Relaxed surfaces of YHfN2 (R-3m)

Miller indices refer to the conventional cell with roughly a = 3.3 Å, c = 16.3 Å. A slab's termination, or an adsorbate's site, needn't be the most stable one. Unless it was free, the lattice is the bulk crystal's, which may come from another functional.

A (10-14) slab (6 Hf, 12 N and 6 Y atoms), relaxed in PBEsol:
24
Lattice="3.2752 0 0 0 6.6206 0 0 0 27.0877" pbc="T T F"
Y 1.638 1.746 7.727
N 0 3.545 7.689
N 0 6.599 7.778
Hf 1.638 5.062 7.887
N 1.638 5.134 9.966
Hf 0 0.1 10.068
N 1.638 1.622 10.073
Y 0 3.351 10.084
N 0 0.139 12.32
Hf 1.638 1.69 12.375
Y 1.638 5.001 12.375
N 0 3.241 12.477
N 1.638 1.76 14.611
Y 0 -0.001 14.713
Hf 0 3.31 14.712
N 1.638 4.861 14.768
Y 1.638 1.65 17.004
N 0 3.378 17.015
Hf 1.638 4.9 17.019
N 0 6.487 17.122
Hf 0 6.559 19.201
N 1.638 5.022 19.31
N 1.638 1.455 19.399
Y 0 3.254 19.36

A (10-14) slab with Y2 beyond the crystal's formula (10 Hf, 20 N and 12 Y atoms), relaxed in PBEsol:
42
Lattice="3.2752 0 0 0 13.2413 0 0 0 27.0877" pbc="T T F"
Y 1.638 1.489 7.648
Y 1.638 8.447 7.695
N 0 10.081 7.726
N 0 13.121 7.789
Hf 1.638 11.612 7.941
N 1.638 1.618 10.038
Y 0 3.431 9.981
N 1.638 11.726 10.002
Hf 0 0.102 10.073
N 1.638 5.168 10.086
Hf 0 6.637 10.141
N 1.638 8.217 10.097
Y 0 9.911 10.108
N 0 0.142 12.304
Hf 1.638 1.698 12.313
N 0 6.752 12.303
N 0 3.234 12.411
Y 1.638 4.959 12.434
Hf 1.638 8.316 12.379
Y 1.638 11.616 12.364
N 0 9.86 12.479
N 1.638 8.382 14.609
Y 0 0.041 14.654
N 1.638 1.766 14.677
Y 0 6.625 14.723
Hf 0 9.926 14.709
Hf 0 3.303 14.775
N 1.638 4.858 14.784
N 1.638 11.49 14.785
Hf 1.638 11.605 16.947
Hf 1.638 4.898 17.015
Y 1.638 8.331 16.979
N 0 10.025 16.991
N 0 13.073 17.001
Y 1.638 1.569 17.107
N 0 3.383 17.05
N 0 6.515 17.085
Hf 0 6.629 19.146
N 1.638 5.12 19.298
Y 0 3.512 19.44
N 1.638 8.161 19.361
Y 0 9.794 19.393

A (10-14) slab with Hf2N4 beyond the crystal's formula (10 Hf, 20 N and 8 Y atoms), relaxed in PBEsol:
38
Lattice="3.2752 0 0 0 13.2413 0 0 0 24.7596" pbc="T T F"
N 0 3.966 7.708
Y 1.638 8.457 7.707
Hf 1.638 5.161 7.776
N 0 6.823 7.824
N 0 10.13 7.777
Hf 1.638 11.748 7.929
N 0 12.994 8.016
Y 0 3.262 9.766
N 1.638 5.141 9.908
Hf 0 0.115 10.014
Hf 0 6.756 10.037
N 1.638 8.268 10.071
Y 0 9.988 10.146
N 1.638 11.762 10.058
N 1.638 1.59 10.21
Y 1.638 4.958 12.283
N 0 6.732 12.252
N 0 0.138 12.392
Hf 1.638 1.69 12.38
N 0 3.243 12.367
Hf 1.638 8.311 12.38
N 0 9.889 12.508
Y 1.638 11.664 12.476
N 1.638 1.79 14.549
Y 0 6.633 14.613
Hf 0 3.265 14.746
N 1.638 4.86 14.702
N 1.638 8.353 14.689
Hf 0 9.865 14.723
N 1.638 11.481 14.852
Y 0 0.118 14.994
N 0 3.628 16.744
Hf 1.638 4.873 16.83
N 0 9.799 16.935
N 0 6.492 16.983
Hf 1.638 11.461 16.983
Y 1.638 8.165 17.053
N 0 12.656 17.052
